Relaxed structures from a DFT study of the reaction HfCl3* → HfCl2* + Cl* (further dissociation; following HfCl4 → HfCl3* + Cl*; the grafted Hf is bonded to three O of the surface) on bare α-Al2O3(0001)

They can include metastable forms and reference structures, such as a clean host or a free molecule. Learned potentials proposed many of the starting structures, and made any amorphous part.

A slab (Al56Cl4HfO84), relaxed in r2SCAN+rVV10 with the first 35 atoms held:
145
Lattice="12.5758 0 0 -6.2879 10.891 0 0 0 22.5" pbc="T T F"
Al 0.001 0 6
Al 8.085 1.556 6
Al 3.594 3.112 6
Al -0.897 4.668 6
Al 7.187 6.224 6
Al 2.696 7.78 6
Al -1.796 9.335 6
O 11.002 0.59 6.137
O 1.299 1.069 6.137
O 3.871 1.453 6.137
O 6.511 2.146 6.137
O 9.383 2.625 6.137
O -0.621 3.009 6.137
O 2.019 3.702 6.137
O 4.892 4.181 6.137
O 7.464 4.565 6.137
O -2.472 5.258 6.137
O 0.401 5.737 6.137
O 2.972 6.121 6.137
O 5.612 6.814 6.137
O -4.091 7.293 6.137
O -1.519 7.677 6.137
O 1.121 8.369 6.137
O 3.994 8.848 6.137
O 6.565 9.233 6.137
O -3.37 9.925 6.137
O -0.498 10.404 6.137
O 2.074 10.788 6.137
Al 5.39 1.038 7.002
Al 0.899 2.594 7.002
Al 8.984 4.149 7.002
Al 4.492 5.705 7.002
Al 0.001 7.261 7.002
Al -4.49 8.817 7.002
Al 3.594 10.373 7.002
Al 2.702 0.517 7.284
Al 10.789 2.083 7.279
Al 6.282 3.638 7.281
Al 1.793 5.187 7.286
Al -2.692 6.743 7.291
Al 5.394 8.291 7.288
Al 0.888 9.846 7.279
O 4.288 0.059 8.285
O 6.805 0.559 8.282
O 9.589 0.932 8.28
O -0.234 1.589 8.303
O 2.289 2.11 8.278
O 5.104 2.488 8.281
O 7.865 3.188 8.268
O 10.379 3.665 8.281
O 0.605 4.029 8.268
O 3.377 4.736 8.278
O 5.89 5.237 8.282
O 8.688 5.599 8.287
O -1.114 6.285 8.27
O 1.401 6.778 8.268
O 4.2 7.18 8.3
O 6.968 7.846 8.285
O -3.094 8.339 8.28
O -0.284 8.718 8.273
O 2.49 9.401 8.284
O 4.998 9.916 8.299
O -4.76 10.265 8.273
Al 8.075 1.592 9.093
Al 3.583 3.114 9.172
Al -0.894 4.673 9.177
Al 7.181 6.229 9.187
Al 2.662 7.759 9.193
Al -1.789 9.322 9.187
Al -6.227 10.861 9.175
Al 3.582 10.37 9.494
Al 5.365 1.027 9.611
Al 0.897 2.597 9.593
Al 8.995 4.181 9.615
Al 4.484 5.718 9.597
Al -0.015 7.246 9.627
Al -4.467 8.798 9.607
O 0.22 5.609 10.439
O 1.314 8.254 10.429
O 8.393 0.082 10.538
O 1.068 0.962 10.489
O 3.851 1.665 10.452
O 6.699 2.047 10.452
O 9.195 2.512 10.459
O -0.618 3.206 10.458
O 2.188 3.592 10.474
O 4.701 4.089 10.462
O 7.463 4.741 10.497
O -2.281 5.159 10.456
O 2.985 6.355 10.48
O 5.792 6.698 10.491
O 8.304 7.176 10.486
O -1.526 7.905 10.451
O 6.581 9.45 10.468
O -3.186 9.823 10.479
O -0.648 10.319 10.492
O 11.004 0.448 10.638
O 3.817 8.857 10.557
Al 2.724 0.505 11.487
Al 10.806 2.16 11.462
Al 6.245 3.639 11.454
Al 1.764 5.214 11.503
Al -2.656 6.741 11.509
Al 5.424 8.276 11.528
Al 0.868 9.746 11.471
Al 8.051 1.592 11.578
Al 3.578 3.106 11.741
Al -0.9 4.725 11.769
Al 7.221 6.193 11.775
Al 2.643 7.753 11.832
Al -1.763 9.32 11.788
Al -6.263 10.879 11.815
Al 3.645 10.322 12.092
O -0.425 1.537 12.628
O 2.465 1.996 12.625
O 5.123 2.665 12.555
O -2.05 3.574 12.577
O 0.608 4.237 12.617
O 3.196 4.632 12.616
O 6.077 5.082 12.637
O 8.723 5.771 12.638
O -1.261 6.24 12.594
O 1.495 6.677 12.603
O 4.212 7.34 12.622
O 6.816 7.722 12.643
O -2.915 8.23 12.63
O -0.253 8.885 12.609
O 2.295 9.355 12.574
O 5.185 9.766 12.618
O -4.741 10.465 12.646
O -2.163 10.87 12.618
O 9.488 1.075 12.726
O 6.981 0.57 12.757
Al 0.891 2.593 12.817
O 7.781 2.985 12.751
Al 4.497 5.689 12.822
Al -4.479 8.806 12.855
Al 5.307 1.072 13.155
Al 9.033 4.185 13.157
Al -0.016 7.266 13.294
Hf 8.192 1.337 14.276
Cl 5.86 1.327 15.331
Cl 8.988 3.492 15.337
Cl -0.058 7.278 15.422
Cl 2.898 10.801 15.795

A slab (Al56Cl4HfO84), relaxed in r2SCAN+rVV10 with the first 35 atoms held:
145
Lattice="12.5758 0 0 -6.2879 10.891 0 0 0 22.5" pbc="T T F"
Al 0.001 0 6
Al 8.085 1.556 6
Al 3.594 3.112 6
Al -0.897 4.668 6
Al 7.187 6.224 6
Al 2.696 7.78 6
Al -1.796 9.335 6
O 11.002 0.59 6.137
O 1.299 1.069 6.137
O 3.871 1.453 6.137
O 6.511 2.146 6.137
O 9.383 2.625 6.137
O -0.621 3.009 6.137
O 2.019 3.702 6.137
O 4.892 4.181 6.137
O 7.464 4.565 6.137
O -2.472 5.258 6.137
O 0.401 5.737 6.137
O 2.972 6.121 6.137
O 5.612 6.814 6.137
O -4.091 7.293 6.137
O -1.519 7.677 6.137
O 1.121 8.369 6.137
O 3.994 8.848 6.137
O 6.565 9.233 6.137
O -3.37 9.925 6.137
O -0.498 10.404 6.137
O 2.074 10.788 6.137
Al 5.39 1.038 7.002
Al 0.899 2.594 7.002
Al 8.984 4.149 7.002
Al 4.492 5.705 7.002
Al 0.001 7.261 7.002
Al -4.49 8.817 7.002
Al 3.594 10.373 7.002
Al 2.702 0.519 7.284
Al 10.788 2.082 7.279
Al 6.28 3.641 7.281
Al 1.798 5.186 7.286
Al -2.696 6.742 7.29
Al 5.393 8.288 7.29
Al 0.89 9.848 7.278
O 4.289 0.056 8.285
O 6.805 0.554 8.283
O 9.588 0.93 8.282
O -0.235 1.591 8.307
O 2.287 2.111 8.276
O 5.105 2.48 8.272
O 7.869 3.186 8.265
O 10.38 3.666 8.283
O 0.6 4.035 8.274
O 3.371 4.737 8.269
O 5.893 5.236 8.272
O 8.693 5.6 8.287
O -1.114 6.287 8.278
O 1.391 6.782 8.269
O 4.198 7.183 8.295
O 6.978 7.85 8.277
O -3.083 8.337 8.286
O -0.286 8.716 8.278
O 2.484 9.398 8.291
O 4.998 9.916 8.301
O -4.756 10.265 8.275
Al 8.072 1.591 9.093
Al 3.586 3.118 9.169
Al -0.898 4.672 9.176
Al 7.178 6.229 9.186
Al 2.664 7.755 9.195
Al -1.789 9.328 9.183
Al -6.225 10.858 9.179
Al 3.586 10.366 9.499
Al 5.363 1.037 9.612
Al 0.898 2.594 9.593
Al 8.99 4.178 9.613
Al 4.489 5.722 9.63
Al -0.009 7.245 9.594
Al -4.473 8.797 9.607
O 3.848 1.661 10.448
O 6.701 2.05 10.447
O 4.696 4.066 10.415
O 8.391 0.084 10.535
O 1.069 0.963 10.488
O 9.198 2.511 10.462
O -0.621 3.209 10.466
O 2.182 3.59 10.466
O 7.468 4.738 10.485
O -2.278 5.158 10.461
O 0.219 5.632 10.479
O 2.964 6.367 10.451
O 5.819 6.711 10.455
O 8.314 7.179 10.482
O -1.501 7.891 10.491
O 1.287 8.246 10.457
O 6.585 9.452 10.471
O -3.177 9.82 10.481
O -0.648 10.317 10.497
O 11.006 0.442 10.644
O 3.814 8.851 10.559
Al 6.209 3.676 11.441
Al 2.723 0.529 11.485
Al 10.8 2.144 11.474
Al 1.83 5.186 11.5
Al -2.705 6.73 11.491
Al 0.895 9.778 11.457
Al 8.046 1.603 11.577
Al 5.427 8.233 11.556
Al 3.596 3.14 11.751
Al -0.901 4.683 11.757
Al 7.177 6.175 11.786
Al 2.73 7.727 11.834
Al -1.79 9.353 11.772
Al -6.258 10.867 11.816
Al 3.655 10.309 12.11
O 5.134 2.661 12.539
O -0.414 1.537 12.628
O 2.475 2.01 12.621
O -2.059 3.568 12.585
O 0.613 4.244 12.622
O 3.239 4.67 12.565
O 6.037 5.081 12.588
O 8.713 5.768 12.627
O -1.3 6.195 12.641
O 1.553 6.668 12.641
O 4.254 7.268 12.591
O 6.835 7.72 12.644
O -2.901 8.229 12.636
O -0.265 8.937 12.647
O 2.301 9.332 12.57
O 5.194 9.753 12.624
O -4.73 10.467 12.643
O -2.164 10.88 12.626
O 6.985 0.561 12.749
O 9.491 1.065 12.722
Al 0.903 2.597 12.825
O 7.791 2.968 12.778
Al -0.009 7.268 12.828
Al -4.472 8.806 12.854
Al 5.311 1.083 13.152
Al 9.019 4.187 13.163
Al 4.51 5.664 13.274
Hf 8.191 1.361 14.273
Cl 5.866 1.317 15.326
Cl 8.989 3.511 15.347
Cl 4.541 5.571 15.401
Cl 2.918 10.828 15.794

A slab (Al56Cl4HfO84), relaxed in r2SCAN+rVV10 with the first 35 atoms held:
145
Lattice="12.5758 0 0 -6.2879 10.891 0 0 0 22.5" pbc="T T F"
Al 0.001 0 6
Al 8.085 1.556 6
Al 3.594 3.112 6
Al -0.897 4.668 6
Al 7.187 6.224 6
Al 2.696 7.78 6
Al -1.796 9.335 6
O 11.002 0.59 6.137
O 1.299 1.069 6.137
O 3.871 1.453 6.137
O 6.511 2.146 6.137
O 9.383 2.625 6.137
O -0.621 3.009 6.137
O 2.019 3.702 6.137
O 4.892 4.181 6.137
O 7.464 4.565 6.137
O -2.472 5.258 6.137
O 0.401 5.737 6.137
O 2.972 6.121 6.137
O 5.612 6.814 6.137
O -4.091 7.293 6.137
O -1.519 7.677 6.137
O 1.121 8.369 6.137
O 3.994 8.848 6.137
O 6.565 9.233 6.137
O -3.37 9.925 6.137
O -0.498 10.404 6.137
O 2.074 10.788 6.137
Al 5.39 1.038 7.002
Al 0.899 2.594 7.002
Al 8.984 4.149 7.002
Al 4.492 5.705 7.002
Al 0.001 7.261 7.002
Al -4.49 8.817 7.002
Al 3.594 10.373 7.002
Al 2.701 0.52 7.285
Al 10.789 2.086 7.277
Al 6.279 3.642 7.283
Al 1.799 5.182 7.29
Al -2.697 6.74 7.294
Al 5.396 8.285 7.291
Al 0.887 9.85 7.271
O 4.285 0.055 8.28
O 6.809 0.546 8.268
O 9.58 0.929 8.264
O -0.234 1.591 8.306
O 2.289 2.115 8.279
O 5.1 2.481 8.267
O 7.868 3.192 8.257
O 10.384 3.669 8.28
O 0.601 4.039 8.277
O 3.371 4.743 8.279
O 5.886 5.242 8.275
O 8.696 5.605 8.287
O -1.111 6.288 8.284
O 1.388 6.785 8.282
O 4.197 7.193 8.303
O 6.982 7.848 8.286
O -3.082 8.334 8.292
O -0.28 8.711 8.287
O 2.484 9.388 8.289
O 4.995 9.91 8.3
O -4.757 10.264 8.276
Al 8.06 1.601 9.091
Al 3.593 3.124 9.181
Al -0.899 4.672 9.182
Al 7.177 6.223 9.204
Al 2.663 7.745 9.193
Al -1.791 9.328 9.184
Al -6.224 10.859 9.185
Al 3.577 10.38 9.444
Al 5.359 1.042 9.602
Al 0.908 2.596 9.595
Al 8.983 4.181 9.619
Al 4.5 5.718 9.649
Al -0.013 7.248 9.604
Al -4.47 8.788 9.617
O 6.702 2.018 10.404
O 9.213 2.495 10.426
O 4.706 4.061 10.437
O 8.424 0.063 10.525
O 1.081 0.96 10.488
O 3.852 1.663 10.451
O -0.613 3.213 10.466
O 2.184 3.598 10.472
O 7.456 4.773 10.46
O -2.276 5.153 10.47
O 0.224 5.645 10.495
O 2.969 6.39 10.467
O 5.812 6.732 10.47
O 8.322 7.179 10.518
O -1.494 7.884 10.512
O 1.308 8.269 10.502
O 6.591 9.448 10.479
O -3.178 9.811 10.489
O -0.665 10.304 10.463
O 11.025 0.443 10.591
O 3.786 8.894 10.605
Al 0.86 9.828 11.408
Al 2.74 0.534 11.49
Al 10.805 2.142 11.459
Al 6.245 3.668 11.499
Al 1.827 5.195 11.509
Al -2.715 6.697 11.531
Al 8.044 1.641 11.587
Al 5.452 8.227 11.589
Al 3.606 3.148 11.769
Al -0.915 4.672 11.772
Al 7.192 6.154 11.82
Al -1.795 9.342 11.774
Al -6.224 10.866 11.821
Al 2.722 7.756 11.856
Al 3.706 10.321 11.914
O 7.683 3.068 12.542
O 6.955 0.5 12.605
O -0.405 1.534 12.609
O 2.471 2.013 12.621
O 5.118 2.651 12.587
O 10.509 3.543 12.584
O 0.609 4.254 12.63
O 3.229 4.684 12.573
O 5.998 5.113 12.597
O 4.238 7.309 12.618
O -0.244 8.946 12.644
O 5.191 9.775 12.603
O -2.149 10.879 12.615
O 9.509 1.028 12.662
O 8.717 5.688 12.677
O -1.302 6.183 12.658
O 1.557 6.703 12.667
O 6.849 7.713 12.674
O -2.888 8.213 12.662
O 2.322 9.483 12.693
O -4.711 10.46 12.656
Al 0.901 2.604 12.824
Al -0.023 7.267 12.814
Al -4.456 8.8 12.873
Al 5.341 1.067 13.163
Al 8.961 4.04 13.166
Al 4.487 5.689 13.292
Hf 8.332 0.333 14.165
Cl 8.96 2.658 15.157
Cl 6.042 0.762 15.282
Cl 4.476 5.635 15.417
Cl 2.874 9.853 15.832

A slab (Al56Cl4HfO84), relaxed in r2SCAN+rVV10 with the first 35 atoms held:
145
Lattice="12.5758 0 0 -6.2879 10.891 0 0 0 22.5" pbc="T T F"
Al 0.001 0 6
Al 8.085 1.556 6
Al 3.594 3.112 6
Al -0.897 4.668 6
Al 7.187 6.224 6
Al 2.696 7.78 6
Al -1.796 9.335 6
O 11.002 0.59 6.137
O 1.299 1.069 6.137
O 3.871 1.453 6.137
O 6.511 2.146 6.137
O 9.383 2.625 6.137
O -0.621 3.009 6.137
O 2.019 3.702 6.137
O 4.892 4.181 6.137
O 7.464 4.565 6.137
O -2.472 5.258 6.137
O 0.401 5.737 6.137
O 2.972 6.121 6.137
O 5.612 6.814 6.137
O -4.091 7.293 6.137
O -1.519 7.677 6.137
O 1.121 8.369 6.137
O 3.994 8.848 6.137
O 6.565 9.233 6.137
O -3.37 9.925 6.137
O -0.498 10.404 6.137
O 2.074 10.788 6.137
Al 5.39 1.038 7.002
Al 0.899 2.594 7.002
Al 8.984 4.149 7.002
Al 4.492 5.705 7.002
Al 0.001 7.261 7.002
Al -4.49 8.817 7.002
Al 3.594 10.373 7.002
Al 2.697 0.52 7.284
Al 10.784 2.078 7.279
Al 6.282 3.638 7.286
Al 1.799 5.182 7.279
Al -2.699 6.74 7.286
Al 5.395 8.297 7.284
Al 0.894 9.85 7.274
O 4.279 0.057 8.29
O 6.796 0.548 8.283
O 9.593 0.927 8.28
O -0.215 1.614 8.278
O 2.302 2.117 8.278
O 5.1 2.48 8.274
O 7.868 3.179 8.282
O 10.377 3.665 8.287
O 0.614 4.046 8.261
O 3.378 4.729 8.279
O 5.888 5.232 8.279
O 8.688 5.605 8.286
O -1.117 6.294 8.276
O 1.397 6.779 8.261
O 4.208 7.16 8.261
O 6.974 7.849 8.285
O -3.09 8.339 8.287
O -0.292 8.712 8.28
O 2.478 9.411 8.288
O 4.996 9.902 8.295
O -4.77 10.272 8.286
Al 8.082 1.563 9.104
Al 2.704 7.762 9.109
Al 0.019 0.011 9.18
Al 3.599 3.117 9.189
Al -0.893 4.678 9.163
Al 7.175 6.229 9.193
Al -1.8 9.321 9.175
Al 5.345 1.049 9.6
Al 0.935 2.599 9.571
Al 8.965 4.179 9.628
Al 4.493 5.683 9.619
Al -0.024 7.23 9.599
Al -4.483 8.818 9.593
Al 3.611 10.361 9.614
O 6.653 2.032 10.447
O -0.582 3.24 10.41
O -2.285 5.158 10.448
O 2.965 6.33 10.441
O 1.3 8.259 10.401
O 8.388 0.132 10.538
O 11.145 0.499 10.495
O 1.091 0.986 10.491
O 3.849 1.666 10.471
O 9.193 2.455 10.465
O 2.19 3.596 10.477
O 4.704 4.057 10.459
O 7.432 4.779 10.466
O 0.207 5.623 10.458
O 5.77 6.722 10.464
O 8.294 7.213 10.497
O -1.494 7.907 10.514
O 3.794 8.723 10.464
O 6.56 9.461 10.468
O -3.187 9.821 10.492
O -0.656 10.304 10.475
Al 10.864 2.169 11.276
Al 0.921 9.816 11.251
Al 5.41 8.297 11.387
Al 2.701 0.539 11.492
Al 6.249 3.69 11.532
Al 1.778 5.165 11.488
Al -2.723 6.713 11.517
Al 7.937 1.633 11.618
Al 2.635 7.694 11.629
Al 3.596 3.15 11.783
Al -0.954 4.673 11.764
Al 7.166 6.189 11.805
Al -1.785 9.346 11.768
Al 6.221 10.884 11.795
O 10.452 3.481 12.492
O -0.499 1.537 12.599
O 2.445 2.022 12.637
O 5.119 2.673 12.629
O 7.726 3.058 12.596
O 0.574 4.227 12.617
O 3.213 4.705 12.586
O 5.958 5.161 12.612
O 8.697 5.737 12.593
O -1.317 6.184 12.64
O 1.501 6.684 12.551
O 6.76 7.759 12.61
O 2.282 9.28 12.563
O 5.123 9.759 12.625
O -4.788 10.476 12.623
O -2.127 10.889 12.61
O 7.035 0.436 12.72
O 4.103 7.457 12.745
O -2.901 8.245 12.654
O -0.175 8.925 12.684
Al 0.848 2.57 12.814
Al -4.496 8.81 12.783
Al -0.033 7.181 13.121
Al 5.367 1.083 13.17
Al 8.984 4.13 13.244
Al 4.446 5.714 13.303
Al 3.848 9.105 13.532
Hf 1.152 9.848 14.206
O 2.933 9.719 14.892
Cl 5.821 0.574 15.344
Cl 0.292 7.742 15.301
Cl 9.09 4.002 15.36
Cl 4.386 5.976 15.412
